Relaxed surfaces of Y2ZrN3 (C2/m)

Miller indices refer to the conventional cell with roughly a = 5.9 Å, b = 10.1 Å, c = 5.9 Å, beta = 109.5°. A slab's termination, or an adsorbate's site, needn't be the most stable one. Unless it was free, the lattice is the bulk crystal's, which may come from another functional.

A (131) slab (30 N, 20 Y and 10 Zr atoms), relaxed in r2SCAN:
60
Lattice="7.5535 0 0 -3.0472 9.0494 0 0 0 25.0005" pbc="T T F"
N 4.622 1.566 7.744
N -0.02 7.439 7.748
Y 2.23 8.299 7.735
N -0.029 0.093 7.841
Y 2.212 0.775 7.765
N 1.376 3.077 7.751
Y 3.751 3.782 7.766
N -1.435 4.478 7.787
N 2.901 5.999 7.846
Y -2.279 6.776 7.751
Zr 6.773 2.29 7.926
Zr 0.722 5.268 7.929
N 6.777 2.218 10.015
N 0.779 5.308 10.015
N 5.158 6.837 10.048
N 2.178 0.739 10.102
Y 4.481 1.507 10.14
N 3.728 3.845 10.125
Zr 3.002 6.054 10.137
N 2.307 8.261 10.063
Zr 4.494 9.027 10.135
Y 1.508 3.013 10.165
Y 5.976 4.552 10.178
Y -0.045 7.568 10.151
N 0.03 0.042 12.408
N 2.981 5.983 12.418
Zr 2.23 0.761 12.501
N 4.417 1.564 12.492
Y 6.76 2.276 12.5
N 1.548 2.988 12.509
Zr 3.736 3.791 12.5
Y 0.703 5.294 12.51
Y 5.236 6.801 12.5
Y 2.216 8.307 12.491
N 5.936 4.511 12.593
N -0.062 7.619 12.582
Y 7.543 0 14.823
Y 4.458 1.539 14.835
Y 2.963 6.033 14.85
N 2.237 0.707 14.876
Y 1.485 3.046 14.86
N 3.787 3.814 14.898
Zr 5.978 4.575 14.866
N 0.611 5.341 14.938
Zr -0.084 7.548 14.864
N 6.742 2.335 14.985
N -2.24 6.764 14.953
N 2.139 8.294 14.985
Zr 6.746 2.262 17.074
Zr 2.197 8.334 17.072
N 7.401 0.074 17.214
Y 2.215 0.771 17.234
N 4.59 1.476 17.25
Y 3.754 3.777 17.235
N 5.994 4.459 17.16
Y 5.197 6.826 17.249
N 0.018 7.603 17.154
N 1.343 2.986 17.256
Y 0.688 5.303 17.266
N 2.938 6.163 17.252

A (131) slab with NY2Zr beyond the crystal's formula (28 N, 20 Y and 10 Zr atoms), relaxed in r2SCAN:
58
Lattice="7.5535 0 0 -3.0472 9.0494 0 0 0 25.0005" pbc="T T F"
N 4.651 1.568 7.748
Y 3.843 3.818 7.739
N -0.021 0.103 7.838
Y 2.262 0.673 7.752
N -1.43 4.466 7.768
N 2.882 5.994 7.84
Y 5.241 6.785 7.774
N -0.019 7.445 7.757
Y 2.263 8.293 7.766
Zr 6.676 2.222 7.915
Zr 0.685 5.412 7.914
N 6.776 2.205 10.019
N 0.783 5.324 10.01
N 2.172 0.739 10.114
N 3.728 3.853 10.119
Zr 3.002 6.042 10.138
N 5.161 6.836 10.063
N 2.305 8.264 10.076
Zr 4.502 9.041 10.138
Y 4.464 1.517 10.15
Y 1.509 3.016 10.181
Y 5.992 4.544 10.168
Y -0.049 7.578 10.179
N 0.024 0.04 12.413
N 2.979 5.988 12.402
Zr 2.22 0.761 12.501
N 4.413 1.562 12.518
Y 6.76 2.276 12.5
N 1.552 2.99 12.483
Zr 3.745 3.791 12.499
Y 0.699 5.294 12.513
Y 5.236 6.801 12.5
Y 2.219 8.308 12.488
N 5.941 4.512 12.588
N -0.061 7.614 12.598
Y 7.527 0.008 14.832
Y 4.456 1.536 14.82
Y 2.967 6.023 14.822
N 2.237 0.699 14.881
Y 1.502 3.035 14.85
N 3.794 3.813 14.886
Zr 5.97 4.561 14.863
N 0.613 5.338 14.924
N -2.243 6.766 14.938
Zr -0.083 7.56 14.862
N 6.743 2.348 14.982
N 2.136 8.278 14.991
Zr -0.71 2.33 17.086
Zr 2.233 8.19 17.086
N 7.395 0.086 17.232
Y 3.703 3.879 17.248
N 5.986 4.449 17.163
Y 0.655 5.309 17.234
N 2.937 6.157 17.244
Y 5.23 6.817 17.226
N 0.037 7.608 17.16
Y 2.122 0.734 17.261
N 1.315 2.984 17.253

A (131) slab with NY6Zr beyond the crystal's formula (52 N, 40 Y and 18 Zr atoms), relaxed in r2SCAN:
110
Lattice="10.1093 0 0 3.3754 13.5231 0 0 0 25.0005" pbc="T T F"
N 10.148 3.366 7.748
Y 1.737 4.983 7.749
Y 8.385 4.994 7.693
Y 5.102 8.438 7.719
N 3.33 10.039 7.742
Y 11.849 11.928 7.742
Y 8.419 12.017 7.689
N 6.65 0.086 7.836
N 3.375 0.152 7.755
Y 8.412 1.705 7.758
N 3.364 3.3 7.806
N 6.685 3.36 7.764
Y 4.997 4.989 7.761
N 3.351 6.895 7.845
Y 5.017 11.978 7.766
N 0.048 0.075 7.856
Zr 12.034 8.462 7.879
Zr 1.707 1.714 7.955
Zr 5.023 1.72 7.957
N 1.632 1.686 10.032
N 5.098 1.671 10.036
N 5.102 8.376 10.048
N 11.856 8.432 9.959
N 11.798 11.967 10.041
N 8.42 1.628 10.076
Y 10.08 3.452 10.143
N 1.744 5.14 10.134
N 5.025 5.168 10.081
N 8.369 5.162 10.063
Zr 3.41 6.758 10.148
Y 10.064 6.802 10.114
Y 10.064 10.142 10.111
Y 3.412 10.182 10.15
N 4.998 11.922 10.131
N 8.481 11.889 10.072
Zr 10.12 13.515 10.138
Zr 10.081 0.015 10.154
Y 3.367 3.434 10.205
Y 6.747 3.439 10.169
Zr 6.785 6.819 10.237
N 8.32 8.392 10.193
Y 6.763 10.145 10.152
Y 6.745 13.503 10.172
N 3.316 6.75 12.429
N 3.424 13.517 12.407
N 10.067 13.518 12.414
Y 1.684 1.725 12.5
Y 5.06 1.722 12.515
Y 8.417 1.729 12.486
N 10.122 3.511 12.491
Zr 1.684 5.12 12.494
Y 5.057 5.111 12.523
Zr 8.417 5.107 12.524
N 10.128 6.694 12.489
N 6.782 6.754 12.466
Y 5.049 8.483 12.516
Y 8.426 8.487 12.5
Y 11.803 8.491 12.485
N 10.07 10.22 12.535
N 6.724 10.28 12.512
Zr 5.058 11.854 12.506
Zr 8.435 11.867 12.476
Y 11.794 11.863 12.478
N 6.73 13.463 12.509
N 3.319 3.457 12.593
N 6.785 3.456 12.586
N 3.426 10.223 12.571
Y 6.729 0.011 14.832
Y 10.109 0.017 14.795
Zr 3.396 3.436 14.846
Y 10.107 3.471 14.829
Y 10.089 6.829 14.848
N 8.532 8.582 14.808
Zr 10.067 10.154 14.764
Y 3.397 -0.001 14.858
N 5.056 1.822 14.924
Zr 6.732 3.459 14.862
N 1.744 5.051 14.87
N 8.371 5.085 14.928
Y 3.331 6.792 14.851
Y 6.788 6.831 14.89
Zr 3.333 10.216 14.852
Y 6.788 10.171 14.886
N 4.999 11.833 14.867
N 8.483 11.812 14.938
N 11.827 11.806 14.919
N 1.735 1.764 14.969
N 8.378 1.779 14.965
N 5.053 5.006 14.96
N 4.996 8.541 15.041
N 11.75 8.597 14.953
Zr 1.66 1.736 17.046
Zr 8.453 1.73 17.044
N 3.319 3.376 17.145
Zr 4.818 8.512 17.121
N 6.792 0.09 17.236
N 10.113 0.15 17.195
Y 5.064 1.746 17.242
N 10.101 3.299 17.245
N 6.827 3.364 17.164
Y 1.726 4.996 17.235
N 3.392 10.078 17.156
Y 11.854 11.984 17.24
N 3.329 0.085 17.252
Y 5.003 5.045 17.258
Y 8.433 4.957 17.312
N 3.413 6.934 17.258
Y 11.75 8.536 17.282
Y 5.005 11.991 17.251
Y 8.467 11.98 17.308

A (131) slab with N2Y4Zr2 beyond the crystal's formula (26 N, 20 Y and 10 Zr atoms), relaxed in r2SCAN:
56
Lattice="7.5535 0 0 -3.0472 9.0494 0 0 0 25.0005" pbc="T T F"
Y 2.322 0.682 7.718
N 4.625 1.557 7.737
Y 5.284 6.692 7.727
Y 2.235 8.259 7.731
Y 3.79 3.809 7.767
N -1.457 4.468 7.771
N 2.882 6.001 7.849
N 0.019 7.458 7.75
Zr 6.627 2.353 7.884
Zr 0.727 5.405 7.936
N 6.778 2.203 10.004
N 0.789 5.329 10.022
N 2.177 0.734 10.112
Y 4.476 1.504 10.141
N 3.721 3.853 10.127
Zr 3.013 6.055 10.14
N 5.155 6.838 10.058
N 2.318 8.26 10.074
Y 1.5 2.998 10.167
Y 5.988 4.543 10.177
Y -0.054 7.579 10.165
Zr 4.502 9.043 10.218
N 0.022 0.035 12.404
N 2.985 5.986 12.407
Zr 2.23 0.767 12.499
N 4.415 1.566 12.516
Y 6.76 2.276 12.5
N 1.551 2.987 12.485
Zr 3.736 3.785 12.501
Y 0.711 5.296 12.504
Y 5.236 6.801 12.5
Y 2.208 8.306 12.496
N 5.943 4.517 12.597
N -0.067 7.616 12.594
Y 7.531 0.01 14.824
Y 4.466 1.554 14.834
Zr 5.97 4.559 14.782
Y 2.972 6.022 14.835
N 2.244 0.699 14.874
Y 1.49 3.048 14.859
N 3.788 3.818 14.889
N 0.6 5.342 14.927
N -2.237 6.764 14.943
Zr -0.094 7.547 14.86
N 6.741 2.35 14.997
N 2.13 8.273 14.979
Zr -0.662 2.199 17.117
Zr 2.192 8.197 17.064
N 7.423 0.084 17.23
Y 2.175 0.743 17.234
N 2.899 6.144 17.25
N 0.037 7.601 17.152
N 1.34 2.995 17.263
Y 3.643 3.871 17.283
Y 0.683 5.343 17.27
Y 5.188 6.91 17.274
